Relaxed structures from a DFT study of these cases:
- W on In's site near the interface of amorphous Al2O3 on amorphous In3GaZn2O8
- W on In's site with added H near the interface of amorphous Al2O3 on amorphous In3GaZn2O8

They can include metastable forms and reference structures, such as a clean host or a free molecule. Learned potentials proposed many of the starting structures, and made any amorphous part.

A periodic cell (Al52Ga10HIn29O158WZn20, charge +4), relaxed in HSE06:
271
Lattice="11 0 0 0 11 0 0 0 26.1985" pbc="T T T"
O 0.32 10.039 0.212
O 7.53 9.451 0.264
In 8.227 3.517 0.384
O 5.416 7.118 0.363
In 2.56 3.718 0.624
Zn 3.608 0.315 0.741
Zn 6.912 0.225 0.763
O 9.195 5.183 0.967
Ga 5.696 5.279 0.972
O 6.03 3.231 1.102
In 3.433 7.44 1.109
O 1.307 7.698 1.149
In 9.391 9.102 1.063
O 3.839 5.195 1.398
In 0.072 6.001 1.393
Zn 0.06 2.407 1.604
O 9.193 2.245 1.671
O 3.267 9.65 1.731
O 3.3 2.019 1.892
Zn 1.33 9.71 1.951
O 1.039 3.964 2.275
O 5.843 0.143 2.399
O 9.468 7.483 2.366
O 0.864 0.787 2.559
O 8.856 10.505 2.564
In 5.357 2.145 2.719
O 6.497 5.722 2.655
Zn 8.435 5.751 2.668
O 3.955 7.242 3.154
Zn 4.07 5.129 3.385
Ga 10.321 0.1 3.484
Ga 2.341 1.538 3.456
Zn 8.874 2.723 3.49
O 0.562 6.495 3.61
O 0.237 9.444 3.629
In 4.242 9.454 3.563
O 7.158 1.981 3.91
O 9.415 4.513 3.973
Ga 10.205 7.739 4.062
In 7.24 10.721 4.084
O 4.688 3.472 4.166
O 6.111 8.961 4.197
O 3.48 0.324 4.289
In 0.618 4.429 4.304
Zn 2.312 7.083 4.255
In 6.343 6.909 4.483
O 10.041 1.506 4.596
O 2.642 5.254 4.831
O 1.756 2.559 4.89
O 8.486 7.137 4.919
O 2.903 8.675 5.212
Zn 1.154 9.489 5.381
In 6.288 2.884 5.569
O 6.8 4.993 5.628
O 8.777 10.22 5.551
O 10.773 8.123 5.875
Zn 4.307 0.511 6.009
O 6.33 0.545 5.958
In 8.903 5.039 5.971
In 3.113 3.826 6.156
O 5.189 6.969 6.247
O 0.033 4.85 6.292
In 9.106 1.098 6.426
Zn 1.138 1.559 6.505
O 4.515 2.375 6.631
O 8.088 2.999 6.747
In 8.771 8.417 6.667
O 1.207 10.631 6.891
Zn 0.308 6.592 7.014
In 3.839 8.221 7.058
Zn 5.822 5.466 7.256
O 10.587 1.897 7.554
O 9.259 6.495 7.577
O 4.344 10.253 7.582
O 2.1 2.831 7.75
O 1.702 7.77 7.888
O 7.189 8.847 7.931
In 6.421 10.827 7.94
O 4.158 4.689 8.062
Ga 0.875 9.485 8.248
O 8.3 0.636 8.365
In 3.988 2.539 8.698
In 7.729 2.814 8.804
O 5.927 1.73 9.016
In 0.372 3.049 9.021
O 6.762 4.95 8.975
O 10.157 9.277 8.963
O 4.396 7.92 9.141
Zn 8.617 5.692 9.176
O 9.434 3.943 9.641
In 6.518 8.066 9.688
In 3.913 10.041 9.716
Zn 2.114 7.506 9.807
O 3.315 1.014 9.935
O 1.812 9.653 9.862
In 9.339 0.138 10.049
In 4.737 5.309 9.972
O 6.014 10.025 10.292
O 10.877 1.416 10.41
O 1.709 3.844 10.421
O 8.426 7.235 10.467
Ga 10.059 8.16 10.489
Zn 1.562 0.544 10.617
O 0.396 6.958 10.719
O 4.548 3.357 10.767
O 7.975 1.781 10.86
Zn 5.953 1.902 11.027
O 3.101 6.328 10.999
O 5.912 6.635 11.246
Ga 2.913 2.974 11.611
In 9.226 3.157 11.643
O 9.72 9.652 11.612
In 1.294 5.363 11.842
O 3.779 9.45 11.971
Zn 7.7 6.341 12.096
Zn 5.58 10.333 12.189
O 2.174 1.426 12.297
In 4.338 7.423 12.29
O 10.894 3.625 12.591
O 8.026 4.572 12.691
O 5.56 1.11 12.769
O 2.812 4.256 12.938
O 6.208 8.737 13.214
Ga 10.266 9.905 13.352
O 10.297 0.751 13.631
Ga 1.037 1.513 13.69
O 8.256 7.492 13.686
In 2.614 9.515 13.689
O 0.531 5.812 13.799
O 0.586 8.66 13.808
H 9.164 7.373 13.982
O 3.32 7.512 14.002
Al 10.964 4.207 14.231
Ga 5.983 1.9 14.342
O 5.711 3.746 14.271
Al 7.528 4.121 14.33
Zn 3.893 4.391 14.446
O 7.816 2.333 14.465
O 1.675 0.053 14.618
Al 0.686 7.184 14.826
W 7.119 8.835 14.764
O 9.065 9.676 14.803
O 0.952 2.895 14.863
O 6.568 10.464 15.123
O 9.502 4.397 15.204
In 9.24 1.198 15.433
O 7.295 5.533 15.46
O 10.125 7.247 15.745
O 5.912 7.845 15.76
O 3.133 9.319 15.76
O 4.158 5.863 15.899
Al 3.491 7.576 15.877
Al 8.965 5.904 16.029
O 5.334 1.548 16.07
O 1.848 6.778 16.074
O 3.077 3.589 16.3
Al 1.956 10.523 16.337
Al 9.773 8.929 16.35
Al 5.808 5.729 16.455
O 8.069 8.472 16.644
Al 1.297 2.64 16.653
O 10.501 2.063 16.843
Al 2.336 5.192 16.768
Al 6.259 0.271 16.944
O 8.082 0.349 16.937
O 2.153 1.148 16.931
O 0.304 9.71 16.866
O 0.682 4.355 17.03
Al 4.54 2.848 17.057
O 5.756 4.133 17.31
Al 9.898 3.685 17.379
O 5.54 9.762 17.502
O 8.955 5.248 17.637
Al 6.569 8.24 17.597
O 8.182 2.951 17.653
O 3.855 7.694 17.832
O 6.598 6.42 17.928
Al 7.336 4.426 18.113
O 2.591 10.203 18.177
Al 8.08 1.386 18.381
Al 4.08 9.345 18.387
O 4.093 2.09 18.542
O 2.569 5.331 18.497
O 6.394 0.99 18.674
Al 0.86 9.603 18.674
Al 2.523 1.112 18.795
O 1.438 2.614 18.769
Al 2.802 6.956 19.095
O 10.217 3.516 19.188
Al 1.152 4.388 19.189
O 1.38 7.985 19.178
O 10.179 9.095 19.236
O 6.831 8.446 19.316
O 0.811 0.242 19.492
O 9.322 0.924 19.493
Al 10.893 1.875 19.525
O 0.077 5.763 19.478
Al 7.224 6.729 19.744
O 7.529 4.72 19.844
Al 5.079 1.524 19.94
Al 10.68 7.437 19.929
Al 9.465 5.05 19.962
O 8.939 6.805 20.035
O 4.5 9.358 20.118
Al 9.437 10.314 20.262
O 3.368 0.781 20.431
Al 6.278 9.688 20.495
O 3.497 6.724 20.7
O 1.839 4.277 20.935
O 5.976 6.298 20.919
O 5.916 2.813 20.952
O 7.947 10.036 21.032
O 5.792 0.354 21.155
O 0.436 1.904 21.245
Al 6.144 4.558 21.338
Al 0.896 0.19 21.451
O 1.919 9.755 21.453
Al 3.644 10.267 21.46
O 9.844 4.635 21.635
O 0.109 7.419 21.646
Al 2.912 5.434 21.73
O 10.348 10.423 21.73
Al 4.902 7.432 21.802
Al 1.326 3.072 22.121
O 6.152 8.726 22.057
Al 6.567 1.63 22.248
O 4.349 4.522 22.273
Al 1.63 8.146 22.405
Al 0.074 5.757 22.549
O 3.538 8.441 22.596
O 8.186 2.307 22.682
Al 7.579 9.557 22.693
O 7.17 4.829 22.826
O 1.857 6.31 22.831
O 2.707 2.371 23.003
Al 8.826 4.124 22.998
O 4.004 10.94 23.167
O 0.618 4.053 23.346
O 0.996 0.378 23.37
Al 10.439 10.007 23.431
O 7.028 0.077 23.501
Al 4.123 3.277 23.495
O 8.981 8.897 23.507
O 5.556 2.253 23.642
O 5.057 6.711 23.57
Al 2.63 0.791 23.816
O 9.743 5.864 23.761
O 0.713 8.804 23.872
Al 6.473 5.812 24.138
Al 4.081 8.059 24.233
Al 8.584 1.554 24.257
Al 5.403 10.904 24.283
Al 9.197 7.361 24.432
O 9.841 0.336 24.565
O 9.351 3.34 24.614
O 7.472 7.14 24.792
O 5.34 9.194 24.813
Al 0.078 3.805 24.98
O 3.989 3.346 25.267
O 2.768 8.008 25.349
Al 0.535 0.565 25.366
O 2.35 0.495 25.487
O 6.431 4.645 25.464
O 7.443 1.804 25.608
Al 5.679 2.591 25.553
Al 0.968 8.384 25.629
O 5.177 0.779 25.818
O 10.221 7.741 25.801
Al 6.493 8.25 25.787
O 0.517 2.292 25.851
O 1 4.918 25.979

A periodic cell (Al52Ga10HIn29O158WZn20, charge +4), relaxed in HSE06:
271
Lattice="11 0 0 0 11 0 0 0 26.1985" pbc="T T T"
O 0.295 10.03 0.226
O 7.513 9.44 0.275
In 8.217 3.492 0.401
O 5.402 7.113 0.37
In 2.553 3.716 0.645
Zn 3.578 0.327 0.74
Zn 6.887 0.214 0.767
O 9.188 5.158 0.982
Ga 5.687 5.274 0.977
O 6.019 3.223 1.122
In 3.421 7.444 1.114
In 9.378 9.095 1.066
O 1.296 7.696 1.151
O 3.833 5.194 1.417
In 0.061 5.998 1.39
Zn 0.056 2.388 1.627
O 9.185 2.234 1.7
O 3.255 9.662 1.735
O 3.297 2.019 1.916
Zn 1.32 9.703 1.962
O 1.04 3.944 2.291
O 5.853 0.155 2.417
O 9.468 7.471 2.363
O 0.872 0.774 2.591
O 8.86 10.501 2.57
O 6.501 5.721 2.655
Zn 8.444 5.728 2.688
In 5.348 2.15 2.757
O 3.947 7.263 3.156
Zn 4.064 5.146 3.405
Ga 10.319 0.082 3.508
Ga 2.346 1.529 3.486
Zn 8.875 2.719 3.515
O 0.575 6.49 3.601
O 0.24 9.432 3.644
In 4.239 9.468 3.561
O 7.151 1.988 3.949
O 9.423 4.504 4
Ga 10.22 7.73 4.051
In 7.254 10.73 4.088
O 4.699 3.499 4.209
O 6.112 8.986 4.205
O 3.554 0.361 4.3
In 0.632 4.435 4.314
Zn 2.317 7.095 4.28
In 6.352 6.929 4.445
O 10.062 1.504 4.613
O 2.638 5.254 4.847
O 1.764 2.552 4.924
O 8.491 7.128 4.906
O 2.861 8.728 5.21
Zn 1.108 9.508 5.436
O 8.841 10.201 5.505
In 6.316 2.906 5.619
O 6.838 5.011 5.659
O 10.775 8.099 5.87
Zn 4.403 0.483 6.019
O 6.44 0.539 6.036
In 8.934 5.032 6.008
In 3.157 3.804 6.147
O 5.063 6.962 6.098
O 0.06 4.867 6.3
In 9.14 1.044 6.425
Zn 1.095 1.613 6.559
O 4.549 2.337 6.637
In 8.784 8.394 6.635
O 8.101 2.981 6.78
O 1.052 10.675 6.946
Zn 0.321 6.602 7.043
In 3.826 8.245 7.033
Zn 5.82 5.601 7.199
O 10.503 2.096 7.564
O 9.3 6.492 7.612
O 4.39 10.244 7.591
O 2.152 2.802 7.791
O 7.197 8.814 7.849
O 1.694 7.81 7.896
O 4.244 4.656 8.014
In 6.502 10.791 8.008
Ga 0.885 9.513 8.328
O 8.461 0.486 8.441
In 4.09 2.54 8.694
In 8.075 2.561 8.812
O 6.1 1.816 9.014
O 6.647 5.808 8.967
In 0.447 3.064 9.078
O 4.355 7.866 9.111
O 10.217 9.259 9.11
Zn 8.66 5.779 9.256
In 6.574 7.907 9.577
O 9.371 3.995 9.732
In 4.006 9.986 9.728
Zn 2.13 7.505 9.801
In 4.691 5.458 9.9
O 1.919 9.662 9.905
O 3.509 1 9.979
In 9.476 0.077 10.236
O 6.099 9.948 10.191
O 0.033 1.38 10.343
O 1.745 3.879 10.461
Zn 1.726 0.571 10.634
O 4.6 3.47 10.712
O 0.446 6.899 10.723
O 8.515 7.302 10.653
Ga 10.17 8.173 10.66
O 8.084 1.753 10.921
Zn 5.997 2.008 10.988
O 3.089 6.345 11.027
O 5.904 6.711 11.335
Ga 3.008 3.042 11.618
In 9.145 3.252 11.768
O 10.129 9.694 11.761
In 1.283 5.368 11.904
O 4.078 9.45 12.129
Zn 5.83 10.463 12.07
Zn 7.628 6.483 12.215
O 2.266 1.492 12.325
In 4.322 7.346 12.347
O 10.88 3.64 12.642
O 5.484 1.235 12.692
O 8.019 4.724 12.787
O 2.832 4.295 12.954
O 7.645 10.23 12.96
Ga 10.717 10.057 13.505
O 10.277 0.922 13.571
Ga 1.036 1.613 13.633
O 7.146 7.77 13.848
O 0.789 8.55 13.823
In 2.781 9.481 13.764
O 0.553 5.795 13.878
O 3.511 7.486 14.125
Ga 5.906 1.976 14.284
O 5.635 3.816 14.271
Al 10.956 4.22 14.3
O 7.751 2.419 14.381
Al 7.418 4.196 14.364
Zn 3.805 4.408 14.527
W 7.575 9.373 14.488
O 1.449 10.934 14.492
O 0.954 2.901 14.895
Al 0.658 7.167 14.915
O 9.424 9.748 14.893
O 6.179 10.226 15.141
H 5.953 7.595 15.181
O 9.497 4.38 15.28
In 9.251 1.406 15.367
O 7.245 5.551 15.536
O 10.079 7.24 15.819
O 3.102 9.323 15.813
O 5.281 1.56 16.003
O 4.008 5.716 16.039
Al 3.535 7.55 15.996
Al 8.929 5.899 16.071
O 1.835 6.796 16.147
O 5.54 7.582 16.059
Al 1.866 10.463 16.335
O 3.014 3.506 16.364
O 7.992 8.628 16.543
Al 9.768 8.882 16.508
Al 5.707 5.733 16.565
O 7.97 0.422 16.717
Al 1.302 2.623 16.693
Al 2.332 5.177 16.813
Al 6.148 0.235 16.872
O 2.091 1.077 16.886
O 10.486 2.064 16.868
O 0.319 9.652 16.926
Al 4.517 2.823 17.07
O 0.665 4.348 17.058
Al 9.895 3.707 17.391
O 5.722 4.107 17.366
Al 6.547 8.254 17.547
O 8.174 2.969 17.616
O 5.479 9.755 17.553
O 8.956 5.259 17.686
O 3.783 7.666 17.924
O 6.634 6.381 17.993
Al 7.323 4.435 18.134
O 2.565 10.18 18.229
Al 8.043 1.364 18.254
O 4.061 2.009 18.521
Al 4.047 9.312 18.451
O 6.371 0.986 18.599
O 2.534 5.289 18.552
Al 0.854 9.565 18.715
Al 2.498 1.051 18.792
O 1.416 2.562 18.753
O 10.205 3.492 19.201
Al 1.115 4.349 19.215
Al 2.74 6.912 19.155
O 1.332 7.955 19.249
O 10.121 9.051 19.182
O 6.825 8.45 19.284
O 9.275 0.87 19.385
O 0.761 0.204 19.505
Al 10.85 1.837 19.5
O 0.048 5.734 19.516
Al 7.202 6.738 19.75
Al 5.069 1.49 19.92
O 7.521 4.67 19.878
Al 9.43 5.022 19.985
Al 10.639 7.405 19.959
O 8.908 6.784 20.077
O 4.483 9.304 20.173
Al 9.404 10.291 20.225
O 3.349 0.738 20.438
Al 6.267 9.66 20.496
O 3.46 6.694 20.745
O 5.874 2.795 20.947
O 5.951 6.283 20.915
O 1.811 4.241 20.957
O 7.936 10.001 21.032
O 5.808 0.339 21.123
O 0.392 1.882 21.228
Al 6.138 4.54 21.328
Al 0.863 0.17 21.444
O 1.88 9.726 21.456
Al 3.604 10.226 21.48
O 9.823 4.607 21.656
O 0.068 7.401 21.677
O 10.315 10.396 21.705
Al 2.885 5.395 21.765
Al 4.875 7.419 21.802
Al 1.283 3.036 22.131
O 6.143 8.702 22.064
Al 6.545 1.619 22.234
O 4.329 4.5 22.298
Al 1.601 8.119 22.419
Al 0.045 5.729 22.567
O 3.51 8.435 22.607
O 8.158 2.295 22.685
Al 7.565 9.537 22.694
O 7.145 4.813 22.832
O 1.822 6.285 22.853
O 2.678 2.348 23.009
Al 8.797 4.106 23.014
O 3.985 10.925 23.167
O 0.965 0.364 23.354
O 0.591 4.021 23.364
Al 10.416 9.991 23.416
O 7.018 0.064 23.5
Al 4.1 3.246 23.503
O 8.964 8.878 23.513
O 5.532 2.213 23.648
O 5.033 6.705 23.576
Al 2.6 0.766 23.811
O 9.718 5.838 23.781
O 0.695 8.8 23.881
Al 6.446 5.798 24.14
Al 4.067 8.058 24.239
Al 8.548 1.527 24.256
Al 5.388 10.91 24.283
Al 9.178 7.343 24.439
O 9.817 0.317 24.558
O 9.322 3.317 24.628
O 7.451 7.124 24.798
O 5.329 9.194 24.815
Al 0.052 3.781 24.997
O 3.97 3.325 25.279
Al 0.501 0.549 25.371
O 2.754 8.007 25.356
O 2.318 0.474 25.482
O 6.405 4.629 25.469
O 7.421 1.787 25.62
Al 5.661 2.582 25.569
Al 0.951 8.38 25.634
O 5.155 0.769 25.829
O 10.207 7.725 25.806
Al 6.478 8.244 25.787
O 0.483 2.268 25.869
O 0.983 4.896 25.991

A periodic cell (Al52Ga10HIn29O158WZn20, charge +3, net moment 1 μB), relaxed in HSE06:
271
Lattice="11 0 0 0 11 0 0 0 26.1985" pbc="T T T"
O 0.32 10.039 0.218
O 7.532 9.448 0.268
In 8.235 3.519 0.373
O 5.423 7.119 0.375
In 2.562 3.718 0.623
Zn 3.606 0.316 0.742
Zn 6.91 0.22 0.767
O 9.195 5.183 0.975
Ga 5.699 5.279 0.974
O 6.028 3.232 1.103
In 3.436 7.441 1.116
In 9.394 9.1 1.066
O 1.307 7.699 1.155
O 3.841 5.195 1.402
In 0.072 6.003 1.39
Zn 0.06 2.408 1.605
O 9.191 2.253 1.677
O 3.265 9.654 1.739
O 3.297 2.019 1.897
Zn 1.329 9.711 1.957
O 1.038 3.969 2.275
O 5.844 0.142 2.406
O 9.463 7.484 2.373
O 0.863 0.792 2.57
O 8.855 10.504 2.571
In 5.361 2.145 2.72
O 6.498 5.722 2.659
Zn 8.437 5.744 2.677
O 3.948 7.245 3.16
Zn 4.069 5.127 3.392
Ga 10.32 0.101 3.49
Ga 2.342 1.543 3.467
Zn 8.87 2.719 3.498
O 0.558 6.498 3.613
O 0.235 9.444 3.635
In 4.237 9.455 3.572
O 7.154 1.976 3.922
O 9.411 4.509 3.984
Ga 10.198 7.738 4.071
In 7.24 10.722 4.099
O 4.692 3.471 4.163
O 6.108 8.962 4.199
O 3.48 0.326 4.298
In 0.617 4.433 4.305
Zn 2.308 7.083 4.265
In 6.349 6.908 4.487
O 10.029 1.498 4.606
O 2.643 5.253 4.836
O 1.753 2.567 4.896
O 8.484 7.139 4.931
O 2.892 8.681 5.221
Zn 1.143 9.492 5.395
In 6.277 2.883 5.579
O 6.802 4.994 5.627
O 8.77 10.215 5.57
O 10.763 8.123 5.882
Zn 4.309 0.508 6.022
O 6.331 0.542 5.978
In 8.902 5.026 5.991
In 3.096 3.843 6.191
O 5.174 6.961 6.233
O 0.035 4.865 6.284
In 9.101 1.091 6.447
Zn 1.117 1.582 6.518
O 4.5 2.375 6.631
In 8.769 8.412 6.692
O 8.067 2.994 6.758
O 1.13 10.649 6.896
Zn 0.298 6.595 7.027
In 3.836 8.214 7.064
Zn 5.824 5.471 7.255
O 10.556 2.003 7.519
O 9.249 6.481 7.597
O 4.343 10.244 7.584
O 2.095 2.824 7.772
O 1.688 7.776 7.88
O 7.178 8.839 7.942
O 4.153 4.689 8.047
In 6.425 10.825 7.965
Ga 0.839 9.489 8.254
O 8.314 0.629 8.396
In 3.989 2.528 8.706
In 7.745 2.812 8.822
O 5.938 1.731 9.02
O 6.752 4.964 8.971
O 10.129 9.257 8.978
In 0.36 3.036 9.063
O 4.407 7.901 9.13
Zn 8.609 5.699 9.22
O 9.413 3.945 9.683
In 6.524 8.052 9.707
In 3.903 10.01 9.722
Zn 2.068 7.504 9.805
O 1.794 9.642 9.845
O 3.335 0.988 9.925
In 4.738 5.319 9.963
In 9.321 0.137 10.114
O 6.011 10.007 10.317
O 10.907 1.37 10.369
O 1.69 3.851 10.44
O 8.415 7.23 10.514
Ga 10.041 8.16 10.525
Zn 1.59 0.528 10.633
O 4.535 3.361 10.744
O 0.374 6.949 10.728
O 7.975 1.796 10.885
Zn 5.94 1.905 11.033
O 3.071 6.314 10.96
O 5.904 6.645 11.255
Ga 2.91 3 11.624
O 9.703 9.645 11.644
In 9.161 3.208 11.713
In 1.266 5.369 11.873
O 3.679 9.45 11.919
Zn 7.687 6.441 12.229
In 4.284 7.412 12.249
Zn 5.527 10.345 12.2
O 2.182 1.444 12.296
O 10.86 3.674 12.605
O 7.992 4.625 12.749
O 5.537 1.126 12.756
O 2.833 4.293 12.928
O 5.804 8.791 13.385
Ga 10.265 9.896 13.396
O 10.302 0.776 13.555
Ga 1.033 1.503 13.687
In 2.548 9.489 13.675
O 8.031 7.588 13.787
O 0.584 8.63 13.796
O 0.567 5.808 13.852
O 3.344 7.53 14.004
H 5.088 8.928 14.022
O 5.683 3.687 14.269
Al 10.983 4.211 14.266
Ga 6.006 1.826 14.364
Al 7.448 4.106 14.353
O 7.833 2.333 14.457
Zn 3.878 4.343 14.475
O 1.642 0.039 14.624
O 0.996 2.898 14.844
Al 0.658 7.19 14.878
W 7.262 8.749 14.934
O 9.204 9.791 14.924
O 6.562 10.44 15.171
O 9.577 4.39 15.309
In 9.248 1.132 15.414
O 7.31 5.503 15.494
O 3.185 9.348 15.74
O 10.146 7.275 15.85
O 4.11 5.825 15.921
Al 3.565 7.596 15.884
O 5.796 7.742 15.899
Al 8.987 5.927 16.031
O 5.352 1.548 16.092
O 1.876 6.83 16.095
O 3.087 3.57 16.304
Al 1.992 10.525 16.342
Al 9.822 8.955 16.438
Al 5.796 5.823 16.451
Al 1.32 2.647 16.642
O 8.084 8.52 16.745
O 10.515 2.069 16.807
Al 2.394 5.221 16.754
Al 6.291 0.226 16.897
O 2.174 1.151 16.93
O 0.373 9.716 16.904
O 8.106 0.37 16.968
O 0.729 4.362 17.048
Al 4.573 2.866 17.06
Al 9.892 3.703 17.31
O 5.749 4.179 17.296
O 8.176 2.989 17.642
Al 6.513 8.219 17.631
O 5.546 9.776 17.573
O 8.975 5.281 17.658
O 3.87 7.705 17.873
O 6.629 6.399 17.98
Al 7.333 4.48 18.091
O 2.617 10.222 18.199
Al 8.071 1.426 18.377
Al 4.089 9.353 18.429
O 2.59 5.339 18.498
O 4.105 2.125 18.551
O 6.401 0.999 18.684
Al 0.889 9.615 18.687
Al 2.55 1.133 18.787
O 1.45 2.607 18.775
O 10.236 3.53 19.15
Al 1.149 4.396 19.136
Al 2.805 6.958 19.105
O 1.397 8.005 19.219
O 10.183 9.104 19.218
O 6.817 8.434 19.349
O 0.81 0.243 19.509
O 9.322 0.951 19.493
Al 10.899 1.89 19.511
O 0.096 5.78 19.48
Al 7.239 6.728 19.762
Al 5.104 1.533 19.924
O 7.535 4.719 19.85
Al 9.477 5.053 19.923
Al 10.686 7.448 19.932
O 8.953 6.812 20.052
O 4.501 9.35 20.163
Al 9.441 10.334 20.243
O 3.385 0.795 20.428
Al 6.283 9.695 20.503
O 3.509 6.728 20.709
O 1.841 4.284 20.921
O 5.993 6.304 20.945
O 5.925 2.817 20.962
O 7.955 10.048 21.031
O 5.79 0.358 21.17
O 0.429 1.911 21.245
Al 6.176 4.561 21.323
Al 0.891 0.199 21.439
O 1.935 9.779 21.482
Al 3.656 10.3 21.464
O 9.849 4.638 21.615
Al 2.918 5.43 21.721
O 0.112 7.437 21.653
O 10.35 10.421 21.724
Al 4.906 7.445 21.802
Al 1.331 3.081 22.102
O 6.161 8.739 22.079
Al 6.568 1.639 22.244
O 4.35 4.523 22.28
Al 1.642 8.149 22.407
Al 0.077 5.759 22.526
O 3.537 8.434 22.615
O 8.191 2.302 22.681
Al 7.595 9.565 22.69
O 7.184 4.82 22.83
O 1.857 6.306 22.824
O 2.704 2.368 23.001
Al 8.841 4.118 22.983
O 4.006 10.944 23.18
O 0.617 4.048 23.338
O 0.982 0.383 23.385
Al 10.449 10.009 23.425
O 7.045 0.081 23.517
Al 4.124 3.275 23.489
O 8.991 8.898 23.509
O 5.559 2.25 23.649
O 5.069 6.713 23.584
Al 2.623 0.79 23.817
O 9.755 5.864 23.753
O 0.721 8.807 23.88
Al 6.484 5.808 24.133
Al 4.087 8.053 24.242
Al 8.571 1.537 24.252
Al 5.41 10.903 24.286
Al 9.208 7.359 24.426
O 9.834 0.329 24.571
O 9.352 3.339 24.612
O 7.484 7.135 24.797
O 5.341 9.196 24.827
Al 0.08 3.803 24.97
O 3.989 3.344 25.268
Al 0.53 0.565 25.36
O 2.773 8.004 25.361
O 2.348 0.496 25.491
O 6.437 4.647 25.467
O 7.444 1.804 25.614
Al 5.679 2.59 25.554
Al 0.971 8.384 25.632
O 5.18 0.778 25.825
O 10.225 7.735 25.805
Al 6.499 8.246 25.785
O 0.515 2.292 25.853
O 0.999 4.915 25.977
